Relaxed surfaces of PtPb (P63/mmc)

Miller indices refer to the conventional cell with roughly a = 4.3 Å, c = 5.5 Å. A slab's termination, or an adsorbate's site, needn't be the most stable one. Unless it was free, the lattice is the bulk crystal's, which may come from another functional.

A (10-10) slab (8 Pb and 8 Pt atoms), relaxed in r2SCAN:
16
Lattice="4.3225 0 0 0 5.517 0 0 0 28.1457" pbc="T T F"
Pb 0 4.138 7.282
Pt 2.161 0.011 8.527
Pt 2.161 2.747 8.527
Pb 0 1.379 9.691
Pb 2.161 4.138 10.966
Pt 0 0.006 12.204
Pt 0 2.752 12.204
Pb 2.161 1.379 13.469
Pb 0 4.138 14.676
Pt 2.161 2.765 15.942
Pt 2.161 5.511 15.942
Pb 0 1.379 17.18
Pb 2.161 4.138 18.455
Pt 0 2.77 19.618
Pt 0 5.506 19.618
Pb 2.161 1.379 20.863

A (21-30) slab (16 Pb and 16 Pt atoms), relaxed in r2SCAN:
32
Lattice="5.517 0 0 0 11.4362 0 0 0 25.2673" pbc="T T F"
Pb 4.138 10.56 7.305
Pt 2.762 8.202 7.939
Pt 5.514 8.202 7.939
Pb 1.379 5.772 8.085
Pb 4.138 3.148 8.526
Pt 0.022 0.759 9.144
Pt 2.737 0.759 9.144
Pb 1.379 9.796 9.686
Pb 4.138 7.312 10.135
Pt 2.765 4.857 10.41
Pt 5.511 4.857 10.41
Pb 1.379 2.464 10.9
Pb 4.138 11.422 11.449
Pt 2.77 8.963 12.014
Pt 5.506 8.963 12.014
Pb 1.379 6.478 12.419
Pb 4.138 4.142 12.848
Pt 0.011 1.657 13.254
Pt 2.747 1.657 13.254
Pb 1.379 10.634 13.818
Pb 4.138 8.155 14.367
Pt 0.006 5.762 14.857
Pt 2.752 5.762 14.857
Pb 1.379 3.307 15.133
Pb 4.138 0.824 15.581
Pt 2.78 9.861 16.123
Pt 5.495 9.861 16.123
Pb 1.379 7.471 16.741
Pb 4.138 4.848 17.182
Pt 0.003 2.418 17.329
Pt 2.755 2.418 17.329
Pb 1.379 0.059 17.963

A (11-20) slab (14 Pb and 14 Pt atoms), relaxed in r2SCAN:
28
Lattice="5.517 0 0 0 7.4868 0 0 0 27.3875" pbc="T T F"
Pb 4.138 2.417 7.142
Pb 1.379 5.07 7.142
Pt 0 0 7.429
Pt 2.759 0 7.429
Pt 0 3.743 9.281
Pt 2.759 3.743 9.281
Pb 1.379 1.281 9.426
Pb 4.138 6.206 9.426
Pb 4.138 2.516 11.513
Pb 1.379 4.971 11.513
Pt 0 0 11.569
Pt 2.759 0 11.569
Pb 1.379 1.26 13.694
Pt 0 3.743 13.694
Pt 2.759 3.743 13.694
Pb 4.138 6.227 13.694
Pt 0 0 15.818
Pt 2.759 0 15.818
Pb 4.138 2.516 15.874
Pb 1.379 4.971 15.874
Pb 1.379 1.281 17.962
Pb 4.138 6.206 17.962
Pt 0 3.743 18.106
Pt 2.759 3.743 18.106
Pt 0 0 19.958
Pt 2.759 0 19.958
Pb 4.138 2.417 20.245
Pb 1.379 5.07 20.245

A (20-21) slab (28 Pb and 28 Pt atoms), relaxed in r2SCAN:
56
Lattice="8.645 0 0 2.1612 11.6517 0 0 0 26.8273" pbc="T T F"
Pb 2.149 4.318 7.486
Pb 6.503 4.324 7.478
Pt 8.648 0.039 7.689
Pt 8.648 2.612 8.246
Pt 4.326 2.629 8.296
Pb 2.316 0.841 8.814
Pb 6.345 0.861 8.827
Pb 6.486 9.349 9.022
Pb 2.167 9.358 8.992
Pt 4.328 5.229 9.094
Pt 8.645 5.218 9.108
Pt 4.31 7.779 9.916
Pt 8.665 7.794 9.939
Pb 6.494 6.14 10.632
Pb 2.156 6.09 10.651
Pt 4.359 10.413 10.692
Pt 8.614 10.429 10.688
Pb 4.327 3.12 11.013
Pb 8.644 3.052 10.951
Pt 2.171 1.376 11.631
Pt 6.477 1.386 11.668
Pb 2.158 11.306 12.298
Pb 6.49 11.344 12.335
Pt 2.149 3.983 12.574
Pt 6.501 4.016 12.554
Pb 4.322 8.339 12.646
Pb 8.643 8.352 12.658
Pt 2.158 6.63 13.414
Pt 6.487 6.638 13.413
Pb 4.323 4.929 14.181
Pb 8.647 4.916 14.169
Pt 2.144 9.253 14.273
Pt 6.496 9.286 14.254
Pb 2.155 1.924 14.493
Pb 6.487 1.962 14.529
Pt 4.313 0.24 15.197
Pt 8.651 0.23 15.159
Pb 4.318 10.148 15.814
Pb 8.646 10.216 15.876
Pt 8.676 2.84 16.139
Pt 4.286 2.855 16.135
Pb 2.151 7.128 16.195
Pb 6.489 7.178 16.176
Pt 4.335 5.489 16.911
Pt 8.625 5.475 16.888
Pt 4.317 8.039 17.733
Pt 8.645 8.051 17.719
Pb 2.159 3.919 17.805
Pb 6.478 3.911 17.836
Pb 4.167 0.776 18.013
Pb 8.784 0.755 18
Pt 4.319 10.639 18.531
Pt 8.642 10.656 18.581
Pt 6.481 1.578 19.139
Pb 2.142 8.944 19.349
Pb 6.496 8.951 19.341
